Relaxed surfaces of CsN9Zr5Y3 (P63mc)

Miller indices refer to the conventional cell with roughly a = 3.3 Å, c = 52.2 Å. A slab's termination, or an adsorbate's site, needn't be the most stable one. Unless it was free, the lattice is the bulk crystal's, which may come from another functional.

A (0001) slab (4 Cs, 36 N, 12 Y and 20 Zr atoms), relaxed in r2SCAN+rVV10 with the first 62 atoms held:
72
Lattice="3.325 0 0 0 5.759 0 0 0 68.5767" pbc="T T F"
N 0 0 13.057
N 1.662 2.879 13.057
Zr 0 1.92 14.367
Zr 1.662 4.799 14.367
N 1.662 0.96 15.6
N 0 3.839 15.6
Y 0 0 17.082
Y 1.662 2.879 17.082
N 0 1.92 18.561
N 1.662 4.799 18.561
Zr 1.662 0.96 19.819
Zr 0 3.839 19.819
N 0 0 21.084
N 1.662 2.879 21.084
Y 0 1.92 22.56
Y 1.662 4.799 22.56
N 1.662 0.96 24.03
N 0 3.839 24.03
Zr 0 0 25.291
Zr 1.662 2.879 25.291
N 0 1.92 26.569
N 1.662 4.799 26.569
Y 1.662 0.96 28.051
Y 0 3.839 28.051
N 0 0 29.454
N 1.662 2.879 29.454
Zr 0 1.92 30.887
Zr 1.662 4.799 30.887
N 1.662 0.96 31.838
N 0 3.839 31.838
Cs 0 0 34.288
Cs 1.662 2.879 34.288
N 1.662 0.96 36.76
N 0 3.839 36.76
Zr 0 1.92 37.711
Zr 1.662 4.799 37.711
N 0 0 39.155
N 1.662 2.879 39.155
Zr 1.662 0.96 40.466
Zr 0 3.839 40.466
N 0 1.92 41.698
N 1.662 4.799 41.698
Y 0 0 43.18
Y 1.662 2.879 43.18
N 1.662 0.96 44.659
N 0 3.839 44.659
Zr 0 1.92 45.917
Zr 1.662 4.799 45.917
N 0 0 47.182
N 1.662 2.879 47.182
Y 1.662 0.96 48.658
Y 0 3.839 48.658
N 0 1.92 50.128
N 1.662 4.799 50.128
Zr 0 0 51.389
Zr 1.662 2.879 51.389
N 1.662 0.96 52.667
N 0 3.839 52.667
Y 0 1.92 54.149
Y 1.662 4.799 54.149
N 0 0 55.552
N 1.662 2.879 55.552
Cs 0 0.103 8.342
N 0 1.898 10.703
N 1.662 4.825 10.65
Zr 0 3.829 11.536
Zr 1.662 0.975 11.625
Zr 0 3.853 56.97
Zr 1.662 0.947 57.05
N 0 1.945 57.947
N 1.662 4.775 57.898
Cs 1.662 2.978 60.206

A (10-13) slab (8 Cs, 72 N, 24 Y and 40 Zr atoms), relaxed in r2SCAN+rVV10 with the first 54 atoms held:
144
Lattice="3.325 0 0 1.6625 52.9067 0 0 0 27.6626" pbc="T T F"
N 3.325 6.065 11.839
Y 1.662 13.089 12.028
N 1.662 48.931 12.123
N 3.325 20.047 12.207
N 3.325 43.576 12.209
N 3.325 32.44 12.312
N 1.662 38.008 12.261
N 1.662 3.4 12.37
Zr 3.325 10.228 12.528
N 1.662 27.412 12.453
N 1.662 17.044 12.683
N 3.325 0.88 12.926
Zr 1.662 42.158 12.948
Zr 3.325 47.836 12.914
Y 1.662 7.371 13.028
Cs 3.325 24.817 12.996
Zr 3.325 36.603 13.001
Zr 1.662 31.068 13.058
N 3.325 14.382 13.215
Zr 1.662 21.304 13.388
Zr 3.325 4.536 13.531
N 1.662 46.266 13.627
N 1.662 11.319 13.681
N 1.662 35.205 13.743
N 3.325 40.757 13.689
N 3.325 29.618 13.791
Y 3.325 18.35 13.872
Zr 1.662 1.661 14.029
N 3.325 8.673 14.216
Y 3.325 44.725 14.345
Zr 1.662 15.47 14.368
Y 3.325 33.589 14.448
Y 1.662 39.15 14.396
Cs 1.662 51.035 14.417
N 3.325 22.086 14.49
Zr 1.662 28.036 14.502
N 1.662 5.595 14.68
Y 3.325 12.619 14.869
N 1.662 19.577 15.048
N 3.325 48.461 14.964
N 3.325 37.538 15.102
N 1.662 43.106 15.05
N 3.325 2.93 15.211
N 1.662 31.97 15.153
N 3.325 26.941 15.294
Zr 1.662 9.758 15.368
N 3.325 16.574 15.524
N 1.662 0.41 15.767
Cs 1.662 24.347 15.837
Zr 1.662 36.133 15.842
Zr 3.325 41.688 15.788
Zr 1.662 47.365 15.755
Y 3.325 6.901 15.869
Zr 3.325 30.598 15.899
Cs 1.662 50.103 6.988
Y 3.325 20.891 7.909
Zr 1.662 2.686 8.647
Y 3.325 45.531 8.648
Y 1.662 39.983 8.729
N 3.325 22.776 8.798
Cs 1.662 25.077 8.759
Y 3.325 34.48 8.787
N 3.325 9.894 8.866
Zr 1.662 16.408 8.886
Y 3.325 13.568 9.125
Zr 1.662 29.081 9.118
N 3.325 49.216 9.222
N 1.662 6.549 9.305
N 1.662 20.421 9.302
N 1.662 44.069 9.435
N 1.662 33.006 9.54
N 3.325 38.535 9.496
N 3.325 3.721 9.589
N 3.325 27.996 9.594
Zr 1.662 10.655 9.732
Y 3.325 7.839 9.809
N 3.325 17.358 9.871
N 1.662 1.403 10.093
Zr 1.662 48.323 10.093
Zr 1.662 37.154 10.228
Zr 3.325 42.678 10.153
Zr 3.325 31.66 10.27
N 1.662 14.836 10.389
Zr 1.662 5.102 10.577
Zr 3.325 21.948 10.616
N 3.325 46.615 10.646
N 1.662 41.21 10.807
Y 1.662 18.939 10.914
N 3.325 35.668 10.862
N 3.325 11.887 11.002
N 1.662 30.087 10.997
Cs 3.325 51.551 11.105
Zr 3.325 2.151 11.265
N 1.662 9.195 11.439
Y 1.662 45.231 11.515
Zr 3.325 15.946 11.567
Y 1.662 34.127 11.623
Y 3.325 39.678 11.56
N 1.662 22.618 11.729
Zr 3.325 28.468 11.737
N 1.662 13.881 15.782
Zr 3.325 20.827 16.113
Zr 1.662 4.073 16.435
N 3.325 10.714 16.44
N 1.662 29.223 16.55
N 1.662 40.262 16.515
N 3.325 45.768 16.461
N 3.325 34.699 16.597
Zr 3.325 1.136 16.764
N 1.662 8.043 16.919
Y 1.662 17.741 16.883
N 1.662 21.594 17.278
Zr 3.325 14.946 17.415
Zr 3.325 27.354 17.406
Y 3.325 38.624 17.415
Y 1.662 44.234 17.377
N 3.325 5.218 17.466
Y 1.662 33.035 17.503
N 3.325 42.555 17.704
N 1.662 48.085 17.689
N 3.325 31.436 17.841
N 1.662 37.035 17.776
N 1.662 2.678 17.993
N 1.662 16.011 18.015
N 1.662 26.342 18.024
Y 1.662 12.061 18.109
N 3.325 19.351 18.054
Zr 3.325 9.262 18.177
Cs 3.325 50.593 18.157
N 3.325 13.291 18.487
Zr 3.325 46.766 18.463
Zr 1.662 29.868 18.581
Zr 3.325 35.571 18.621
Zr 1.662 41.151 18.568
N 3.325 0.56 18.746
Y 1.662 6.299 18.711
Zr 1.662 20.381 18.772
N 1.662 45.615 19.017
N 1.662 9.971 19.066
N 3.325 28.817 19.142
N 1.662 34.507 19.141
N 3.325 40.061 19.068
Zr 3.325 2.362 19.317
Cs 3.325 25.98 20.462

A (10-12) slab (8 Cs, 72 N, 24 Y and 40 Zr atoms), relaxed in r2SCAN+rVV10 with the first 52 atoms held:
144
Lattice="3.325 0 0 0 52.5134 0 0 0 27.8285" pbc="T T F"
N 0 15.543 11.835
Y 1.662 8.532 12.027
Y 0 34.788 12.027
N 1.662 44.323 12.114
N 0 2.044 12.277
Y 0 19.54 12.276
Zr 1.662 29.246 12.381
N 1.662 12.509 12.466
N 0 38.766 12.466
Zr 1.662 48.615 12.587
Zr 0 5.728 12.684
N 0 23.304 12.692
N 1.662 33.21 12.819
Zr 1.662 16.691 12.928
Zr 0 42.947 12.928
N 0 9.896 13.144
N 0 28.196 13.231
Zr 1.662 2.884 13.336
Zr 1.662 37.404 13.282
N 1.662 20.829 13.384
N 0 47.086 13.384
Y 0 13.871 13.582
Zr 0 31.879 13.638
N 1.662 41.589 13.743
N 1.662 6.848 13.773
Cs 1.662 25.634 13.914
Cs 0 51.891 13.914
N 0 17.856 14.022
N 0 36.048 14.098
Zr 1.662 11.042 14.236
Y 1.662 45.586 14.184
N 0 4.215 14.448
N 1.662 30.472 14.448
Zr 0 22.148 14.495
Y 0 40.022 14.536
N 1.662 49.35 14.6
N 1.662 15.227 14.697
Y 0 8.216 14.889
Y 1.662 34.472 14.889
N 0 44.008 14.976
N 1.662 1.729 15.139
Y 1.662 19.224 15.138
Zr 0 28.931 15.244
N 0 12.194 15.328
N 1.662 38.45 15.328
Zr 0 48.299 15.449
Zr 1.662 5.412 15.546
N 1.662 22.988 15.554
N 0 32.894 15.681
Zr 0 16.375 15.79
Zr 1.662 42.632 15.79
N 1.662 9.58 16.006
Cs 0 52.495 7.592
Y 1.662 46.012 8.413
N 0 18.583 8.638
Zr 1.662 11.574 8.729
N 0 36.484 8.68
Y 0 40.556 8.828
N 1.662 50.03 8.922
Y 1.662 35.147 9.002
Y 0 8.736 9.133
Y 1.662 19.75 9.111
Zr 0 22.725 9.103
N 1.662 30.984 9.09
N 0 4.853 9.209
N 1.662 15.897 9.302
N 0 44.619 9.315
N 1.662 2.002 9.464
N 0 12.622 9.599
N 1.662 39.211 9.64
Zr 0 49.053 9.61
Zr 0 29.793 9.678
N 1.662 23.638 9.792
Zr 1.662 5.763 9.914
Zr 0 16.982 9.853
N 0 33.604 10.08
Zr 1.662 43.312 10.134
Zr 0 2.919 10.21
N 1.662 47.226 10.242
N 1.662 10.131 10.283
Zr 0 37.658 10.269
N 1.662 28.556 10.446
N 0 21.29 10.494
Y 1.662 14.244 10.577
Cs 0 26.13 10.624
Zr 1.662 32.294 10.61
N 0 41.865 10.841
N 0 7.224 11.04
Cs 1.662 52.167 10.951
N 1.662 36.368 11.226
N 1.662 18.213 11.337
Y 0 45.988 11.286
Zr 0 11.339 11.408
N 0 30.841 11.603
Y 1.662 40.344 11.671
N 0 49.536 11.659
N 1.662 4.632 11.769
Zr 1.662 22.446 11.778
Zr 0 2.555 16.096
N 0 20.428 16.145
N 1.662 27.901 16.121
Zr 0 37.063 16.095
N 1.662 46.725 16.241
Y 1.662 13.535 16.431
N 0 6.492 16.542
Zr 1.662 31.554 16.47
N 0 41.236 16.604
N 1.662 17.402 16.881
N 1.662 35.694 17
N 0 30.244 17.056
N 1.662 3.844 17.191
Zr 0 10.693 17.218
Y 0 45.232 17.232
Cs 0 25.191 17.271
N 0 49.068 17.338
Cs 1.662 51.422 17.252
Zr 1.662 21.85 17.472
Y 1.662 39.678 17.531
N 0 14.866 17.57
N 1.662 43.584 17.665
Y 0 34.016 17.874
N 0 1.553 18.043
Y 1.662 8.029 18.086
Y 0 19.081 18.114
Zr 1.662 28.786 18.06
N 0 37.992 18.145
N 1.662 12.051 18.183
Zr 1.662 47.793 18.196
N 0 22.715 18.359
Zr 0 5.246 18.468
Zr 1.662 16.027 18.479
N 1.662 32.469 18.545
N 0 9.309 18.572
Zr 0 42.223 18.597
Zr 1.662 2.486 18.775
Zr 1.662 36.766 18.783
N 0 46.685 18.809
N 1.662 20.154 18.867
Zr 0 31.048 19.133
N 1.662 41.153 19.145
N 1.662 6.084 19.205
Y 0 13.162 19.272
N 0 28.965 19.324
Cs 1.662 22.063 20.831

A (10-11) slab (8 Cs, 72 N, 24 Y and 40 Zr atoms), relaxed in r2SCAN+rVV10 with the first 54 atoms held:
144
Lattice="3.325 0 0 1.6625 52.2761 0 0 0 27.7856" pbc="T T F"
Cs 1.662 25.909 11.792
N 3.325 44.313 11.846
N 3.325 10.153 11.885
Y 3.325 14.145 12.105
N 1.662 30.769 12.061
Zr 3.325 48.624 12.084
N 3.325 18.149 12.326
Y 1.662 34.788 12.282
Zr 1.662 3.162 12.46
N 1.662 38.783 12.503
Zr 3.325 22.46 12.563
N 1.662 7.143 12.68
Zr 1.662 42.984 12.734
Zr 1.662 11.356 12.912
Zr 3.325 29.273 12.939
N 1.662 47.141 12.964
N 1.662 15.56 13.144
N 3.325 33.255 13.159
Cs 1.662 51.968 13.23
Y 1.662 19.575 13.366
Zr 3.325 37.468 13.391
N 3.325 4.551 13.498
N 1.662 23.357 13.574
N 3.325 41.672 13.623
Y 3.325 8.57 13.72
N 1.662 28.271 13.845
Y 3.325 45.687 13.845
N 3.325 12.566 13.94
Zr 1.662 31.971 14.049
N 3.325 49.469 14.053
Zr 3.325 16.766 14.172
N 1.662 2.107 14.325
N 1.662 36.159 14.28
N 3.325 20.924 14.401
Zr 1.662 5.807 14.529
Y 1.662 40.151 14.501
Cs 3.325 25.751 14.668
N 1.662 44.154 14.722
N 1.662 9.994 14.76
N 3.325 30.61 14.936
Y 1.662 13.987 14.98
Zr 1.662 48.465 14.959
N 1.662 17.99 15.201
Y 3.325 34.629 15.157
Zr 3.325 3.003 15.335
Zr 1.662 22.301 15.439
N 3.325 38.625 15.378
N 3.325 6.984 15.555
Zr 3.325 42.825 15.61
Zr 3.325 11.198 15.787
Zr 1.662 29.115 15.814
N 3.325 46.982 15.839
N 3.325 15.402 16.019
N 1.662 33.096 16.034
N 1.662 3.929 8.445
Cs 3.325 26.072 8.438
N 3.325 13.03 8.519
Zr 1.662 32.115 8.539
N 3.325 49.712 8.516
Zr 3.325 17.111 8.677
N 1.662 36.392 8.84
Y 1.662 40.403 8.812
Zr 1.662 5.939 9.006
Y 1.662 14.207 8.977
N 3.325 21.507 8.982
N 3.325 30.968 9.237
Y 3.325 35.082 9.165
N 1.662 10.386 9.315
N 1.662 44.24 9.265
Zr 1.662 48.882 9.298
N 1.662 18.182 9.462
Cs 3.325 52.192 9.581
Zr 3.325 3.51 9.659
N 3.325 39.094 9.687
N 3.325 7.163 9.799
Zr 3.325 11.489 9.808
Zr 1.662 22.506 9.786
Zr 3.325 43.27 9.857
Zr 1.662 29.556 10.249
N 1.662 33.37 10.244
N 3.325 15.84 10.276
Y 3.325 19.83 10.315
N 3.325 47.367 10.252
Zr 1.662 37.589 10.402
Y 1.662 8.776 10.645
N 3.325 23.642 10.821
N 1.662 41.699 10.808
Y 1.662 45.955 10.75
N 1.662 4.762 10.899
N 3.325 28.454 10.877
N 1.662 12.804 11.236
Zr 3.325 32.17 11.199
N 1.662 49.697 11.256
N 3.325 2.306 11.417
Zr 1.662 16.956 11.37
N 3.325 36.317 11.414
N 1.662 21.082 11.481
Y 3.325 40.308 11.649
Zr 3.325 5.965 11.674
Y 3.325 19.397 16.185
Zr 1.662 37.322 16.199
N 1.662 4.459 16.368
N 1.662 41.525 16.492
Y 1.662 8.436 16.59
N 3.325 23.128 16.553
N 3.325 28.086 16.649
Cs 3.325 51.816 16.617
Y 1.662 45.413 16.732
N 1.662 12.344 16.826
N 3.325 2.007 17.137
N 1.662 20.642 17.122
Zr 3.325 31.758 17.077
N 1.662 49.173 17.05
Zr 1.662 16.604 17.202
N 3.325 36.062 17.176
Y 3.325 40.025 17.477
Zr 3.325 5.716 17.563
N 3.325 9.806 17.625
N 1.662 30.458 17.562
N 3.325 44.072 17.579
Zr 3.325 48.077 17.651
Zr 1.662 3.093 18.091
Y 3.325 13.963 18.055
N 3.325 18.05 18.104
N 1.662 38.359 18.197
Zr 3.325 21.914 18.275
Y 1.662 34.282 18.282
N 1.662 6.984 18.402
Cs 1.662 25.566 18.433
Zr 1.662 10.984 18.503
Zr 1.662 42.565 18.536
N 1.662 15.217 18.582
Zr 3.325 28.931 18.617
N 3.325 33.013 18.615
N 1.662 46.727 18.73
N 3.325 4.192 18.86
Zr 3.325 37.194 18.888
Y 1.662 19.262 19.089
N 3.325 41.528 19.077
N 1.662 28.111 19.38
Y 3.325 8.271 19.467
N 1.662 21.511 19.491
Y 3.325 45.447 19.613
Cs 1.662 48.932 21.207

A (10-12) slab (8 Cs, 72 N, 24 Y and 40 Zr atoms), relaxed in r2SCAN+rVV10 with the first 54 atoms held:
144
Lattice="3.325 0 0 0 52.5134 0 0 0 27.6161" pbc="T T F"
N 0 2.044 11.743
Y 0 19.54 11.742
Zr 1.662 29.246 11.848
N 1.662 12.509 11.932
N 0 38.766 11.932
Zr 0 5.728 12.15
Zr 1.662 48.615 12.053
N 0 23.304 12.158
N 1.662 33.21 12.285
Zr 1.662 16.691 12.394
Zr 0 42.947 12.394
N 0 9.896 12.61
N 0 28.196 12.698
Zr 1.662 37.404 12.748
Zr 1.662 2.884 12.802
N 1.662 20.829 12.85
N 0 47.086 12.85
Y 0 13.871 13.048
Zr 0 31.879 13.104
N 1.662 6.848 13.239
N 1.662 41.589 13.21
Cs 1.662 25.634 13.381
Cs 0 51.891 13.381
N 0 17.856 13.488
N 0 36.048 13.564
Zr 1.662 11.042 13.702
Y 1.662 45.586 13.651
N 0 4.215 13.914
N 1.662 30.472 13.914
Zr 0 22.148 13.961
Y 0 40.022 14.002
N 1.662 49.35 14.066
N 1.662 15.227 14.164
Y 0 8.216 14.356
Y 1.662 34.472 14.356
N 0 44.008 14.442
N 1.662 1.729 14.606
Y 1.662 19.224 14.605
Zr 0 28.931 14.71
N 0 12.194 14.795
N 1.662 38.45 14.795
Zr 0 48.299 14.916
Zr 1.662 5.412 15.012
N 1.662 22.988 15.02
N 0 32.894 15.147
Zr 0 16.375 15.256
Zr 1.662 42.632 15.256
N 1.662 9.58 15.472
N 1.662 27.88 15.56
Zr 0 37.088 15.61
Zr 0 2.569 15.664
N 0 20.513 15.712
N 1.662 46.77 15.712
Y 1.662 13.555 15.91
Y 0 40.588 8.322
Zr 0 22.517 8.483
N 1.662 49.678 8.454
N 0 4.983 8.647
N 1.662 31.009 8.575
Y 1.662 35.099 8.639
Y 0 8.91 8.704
N 1.662 16.137 8.748
Y 1.662 19.642 8.792
N 1.662 2.277 9.028
N 0 44.351 9.024
Zr 0 29.802 9.148
N 1.662 23.452 9.185
N 1.662 39.134 9.157
Zr 1.662 5.856 9.329
Zr 0 48.917 9.256
N 0 12.82 9.362
N 0 33.71 9.483
Zr 1.662 43.341 9.542
Zr 0 16.918 9.597
Zr 0 3.071 9.736
N 1.662 10.029 9.761
Y 1.662 14.125 9.807
N 1.662 28.553 9.901
Zr 0 37.801 9.946
Cs 1.662 52.177 9.946
N 0 21.104 9.955
Cs 0 26.066 10.021
Zr 1.662 32.285 10.121
N 1.662 47.382 10.175
N 0 41.756 10.403
N 0 7.312 10.467
N 1.662 36.352 10.649
Y 0 45.981 10.603
Zr 0 11.439 10.72
N 1.662 18.242 10.775
N 0 30.849 11.065
N 1.662 4.696 11.223
Zr 1.662 22.422 11.235
Y 1.662 40.367 11.167
N 0 49.667 11.261
N 0 15.584 11.381
Y 1.662 8.556 11.513
Y 0 34.846 11.504
N 1.662 44.221 11.65
Zr 1.662 31.554 15.937
N 0 41.282 16.046
N 0 6.555 16.076
N 1.662 17.44 16.244
N 1.662 35.694 16.444
Zr 0 10.765 16.53
N 0 30.235 16.521
Y 0 45.155 16.52
N 1.662 3.864 16.737
Cs 0 25.157 16.735
Cs 1.662 51.484 16.772
N 0 14.82 16.883
Zr 1.662 21.821 16.941
Y 1.662 39.662 17.033
N 0 48.902 17.046
Y 1.662 7.956 17.337
N 1.662 43.764 17.262
Y 0 34.066 17.439
Zr 1.662 28.755 17.51
N 0 38.098 17.494
N 0 1.546 17.58
N 1.662 11.948 17.647
Zr 1.662 47.756 17.581
Y 0 19.043 17.764
N 0 22.737 17.867
Zr 0 5.285 17.979
Zr 1.662 16.195 18.045
N 1.662 32.444 17.985
Zr 0 42.214 18.143
Zr 1.662 2.482 18.332
N 0 9.437 18.33
N 1.662 20.244 18.356
Zr 1.662 36.666 18.407
Zr 0 31.011 18.591
N 1.662 41.162 18.646
N 0 46.362 18.583
N 1.662 6.198 18.674
Y 0 13.327 18.822
N 0 28.93 18.775
N 0 16.97 18.882
N 0 35.631 18.991
Zr 1.662 10.529 19.219
Y 1.662 45.026 19.398
Cs 1.662 22.149 20.326
Cs 0 48.479 21.124

A (10-14) slab (8 Cs, 72 N, 24 Y and 40 Zr atoms), relaxed in r2SCAN+rVV10 with the first 52 atoms held:
144
Lattice="3.325 0 0 0 53.4524 0 0 0 27.6609" pbc="T T F"
Zr 1.662 14.846 11.908
Zr 1.662 41.573 11.908
N 0 2.28 12.084
N 0 29.006 12.084
Zr 0 47.244 12.177
Y 0 11.973 12.257
N 1.662 34.587 12.333
N 0 21.447 12.382
N 1.662 53.186 12.505
Zr 1.662 9.09 12.604
N 0 40.134 12.574
Zr 1.662 27.388 12.71
N 1.662 18.912 12.805
N 1.662 45.638 12.805
Y 0 6.21 12.951
Y 0 32.936 12.951
N 0 15.888 13.121
Y 1.662 38.492 13.194
Zr 1.662 3.352 13.304
N 0 26.253 13.442
Y 0 44.061 13.44
N 1.662 13.201 13.511
Zr 0 0.455 13.647
N 1.662 31.282 13.569
N 0 10.118 13.814
Cs 1.662 23.633 13.847
N 0 36.844 13.814
Cs 1.662 50.359 13.847
Zr 0 20.104 14.051
N 1.662 42.407 14.058
N 1.662 7.447 14.207
Zr 0 29.872 14.241
N 0 47.76 14.257
Y 1.662 17.128 14.378
N 0 4.349 14.506
Zr 1.662 35.402 14.478
Zr 0 14.226 14.72
Zr 0 40.952 14.72
N 1.662 1.659 14.896
N 1.662 28.385 14.896
Zr 1.662 46.623 14.989
Y 1.662 11.352 15.069
N 0 33.967 15.145
N 1.662 20.826 15.194
N 0 52.565 15.317
Zr 0 8.469 15.416
N 1.662 39.514 15.386
Zr 0 26.768 15.522
N 0 18.291 15.617
N 0 45.018 15.617
Y 1.662 5.59 15.763
Y 1.662 32.316 15.763
Cs 1.662 51.686 7.679
N 0 37.776 8.481
Y 1.662 18.148 8.572
Zr 0 21.048 8.66
N 1.662 43.36 8.736
Zr 0 30.961 8.828
N 0 49.086 8.819
N 1.662 8.951 8.933
Zr 1.662 36.699 8.944
Zr 0 15.376 9.214
Zr 0 42.311 9.198
N 0 5.577 9.338
N 1.662 29.657 9.312
Y 1.662 12.538 9.378
N 1.662 21.916 9.434
Zr 1.662 48.067 9.462
N 0 0.051 9.714
N 1.662 2.817 9.703
N 0 35.162 9.692
Y 1.662 6.782 9.791
Zr 0 9.618 9.856
N 0 19.47 9.936
N 1.662 40.732 9.946
Y 1.662 33.612 10.049
Zr 0 28.178 10.121
N 0 46.353 10.117
Y 0 39.177 10.2
Zr 0 3.829 10.334
N 1.662 16.47 10.351
Y 1.662 44.886 10.405
Cs 0 24.375 10.546
Zr 1.662 0.943 10.603
N 1.662 26.966 10.582
N 0 13.797 10.727
N 0 31.948 10.748
Cs 0 51.054 10.946
N 1.662 37.446 11.015
N 1.662 10.828 11.159
N 0 42.964 11.293
Zr 1.662 20.637 11.39
Zr 1.662 30.561 11.439
N 0 8.145 11.503
Y 0 17.702 11.521
N 1.662 48.41 11.554
Zr 0 35.999 11.7
N 1.662 4.993 11.98
N 1.662 15.236 15.695
Y 0 37.828 15.975
N 0 12.526 16.064
Zr 0 2.743 16.156
N 1.662 25.675 16.211
Y 1.662 43.298 16.247
N 0 30.757 16.26
Zr 1.662 53.329 16.341
N 1.662 9.392 16.527
N 1.662 36.268 16.662
N 0 6.723 16.847
Zr 1.662 19.459 16.926
N 0 41.767 16.919
Zr 1.662 29.25 17.195
N 1.662 46.974 17.17
Cs 0 49.607 17.179
N 1.662 3.798 17.279
Cs 0 22.896 17.267
Zr 0 34.726 17.265
Y 0 16.612 17.448
N 0 27.918 17.479
Zr 1.662 40.254 17.456
N 0 1.091 17.634
Zr 1.662 13.62 17.643
Zr 0 45.775 17.592
N 1.662 33.453 17.812
N 0 20.192 18.035
N 0 38.826 18.123
Zr 1.662 7.92 18.157
N 1.662 17.798 18.183
Y 0 10.729 18.253
N 0 14.599 18.295
Zr 1.662 26.198 18.288
N 1.662 52.102 18.253
N 1.662 44.26 18.423
Y 0 5.014 18.623
N 1.662 11.92 18.717
Y 0 31.729 18.726
N 1.662 30.41 18.837
Y 1.662 37.357 18.798
Zr 1.662 2.254 18.865
N 0 25.338 18.967
Zr 0 52.985 19.05
N 0 8.549 19.103
Y 0 42.841 19.074
Cs 1.662 19.446 20.411

A (10-14) slab (8 Cs, 72 N, 24 Y and 40 Zr atoms), relaxed in r2SCAN+rVV10 with the first 55 atoms held:
144
Lattice="3.325 0 0 0 53.4524 0 0 0 27.5042" pbc="T T F"
Y 0 40.354 11.691
Zr 0 5.214 11.8
N 1.662 28.114 11.939
Y 1.662 45.923 11.937
N 0 15.063 12.008
Zr 1.662 2.317 12.144
N 0 33.143 12.066
N 1.662 11.979 12.31
Cs 0 25.494 12.344
N 1.662 38.706 12.31
Cs 0 52.22 12.344
Zr 1.662 21.965 12.548
N 0 44.269 12.555
N 0 9.309 12.704
Zr 1.662 31.733 12.738
N 1.662 49.621 12.753
Y 0 18.99 12.874
N 1.662 6.21 13.003
Zr 0 37.264 12.975
Zr 1.662 16.087 13.217
Zr 1.662 42.813 13.217
N 0 3.52 13.393
N 0 30.247 13.393
Zr 0 48.485 13.485
Y 0 13.214 13.566
N 1.662 35.828 13.641
N 0 22.688 13.691
N 1.662 0.974 13.814
Zr 1.662 10.331 13.912
N 0 41.375 13.882
Zr 1.662 28.629 14.019
N 1.662 20.153 14.114
N 1.662 46.879 14.114
Y 0 7.451 14.26
Y 0 34.177 14.26
N 0 17.129 14.43
Y 1.662 39.733 14.503
Zr 1.662 4.593 14.612
Y 0 45.302 14.749
N 1.662 14.442 14.82
N 0 27.494 14.751
N 1.662 32.523 14.878
Zr 0 1.696 14.956
N 0 11.359 15.122
N 0 38.085 15.122
Cs 1.662 24.874 15.156
Cs 1.662 51.6 15.156
Zr 0 21.345 15.36
N 1.662 43.648 15.367
N 1.662 8.688 15.516
Zr 0 31.113 15.55
N 0 49 15.565
Y 1.662 18.369 15.686
N 0 5.59 15.815
Zr 1.662 36.643 15.787
Cs 1.662 50.569 7.587
N 1.662 3.721 8.296
Y 0 8.673 8.498
Zr 1.662 11.506 8.478
N 0 42.28 8.575
Zr 1.662 29.944 8.703
Y 0 35.342 8.662
Y 1.662 40.968 8.745
N 1.662 21.878 8.789
N 1.662 47.954 8.775
Zr 1.662 5.643 9.048
Cs 1.662 26.148 8.987
N 0 28.786 9.11
Y 0 46.642 9.09
N 0 18.483 9.189
N 1.662 33.836 9.33
Zr 0 3.091 9.419
N 0 12.404 9.467
N 1.662 15.733 9.526
Y 1.662 19.732 9.65
N 0 39.208 9.647
N 1.662 9.868 9.846
Zr 0 22.511 9.89
N 1.662 44.814 9.891
Zr 0 32.45 9.983
N 0 50.256 10.033
N 0 6.854 10.198
Zr 0 16.795 10.197
Zr 1.662 37.947 10.183
Zr 0 43.472 10.205
Y 1.662 13.972 10.606
N 1.662 30.852 10.628
Zr 1.662 49.139 10.601
N 1.662 4.204 10.831
N 0 36.408 10.809
N 0 1.714 10.967
N 1.662 23.509 11.023
Zr 0 10.939 11.125
N 1.662 41.916 11.159
N 0 20.916 11.311
Zr 0 29.228 11.307
Y 1.662 8.045 11.358
N 0 47.405 11.414
Y 1.662 34.834 11.476
N 1.662 17.714 11.872
Zr 0 42.198 16.012
N 1.662 2.892 16.092
Zr 0 15.493 16.091
N 1.662 29.743 16.095
Zr 1.662 47.892 16.142
Y 1.662 12.604 16.386
N 0 0.262 16.476
N 0 35.19 16.466
N 1.662 22.017 16.621
N 1.662 40.725 16.701
N 0 19.426 16.801
Zr 0 9.647 16.857
Zr 0 27.708 16.965
N 0 46.306 17.003
N 1.662 16.498 17.259
Y 1.662 33.466 17.29
Y 1.662 6.858 17.42
N 1.662 26.599 17.416
Y 0 39.037 17.394
N 0 31.88 17.525
Zr 1.662 1.316 17.612
N 0 13.816 17.646
Y 1.662 44.553 17.619
Zr 0 4.01 17.709
N 1.662 37.486 17.774
N 0 8.155 18.038
N 1.662 10.953 17.971
Zr 1.662 20.557 18.113
N 0 42.963 18.142
Zr 1.662 30.243 18.168
N 1.662 4.922 18.398
N 1.662 48.401 18.43
Cs 0 51.005 18.437
Zr 0 35.953 18.532
N 0 2.108 18.575
N 0 29.164 18.584
Zr 1.662 41.611 18.634
Y 0 17.851 18.674
Cs 0 24.425 18.703
Zr 1.662 14.889 18.788
Zr 0 47.269 18.8
N 1.662 34.873 18.998
Y 0 11.895 19.177
N 0 20.024 19.273
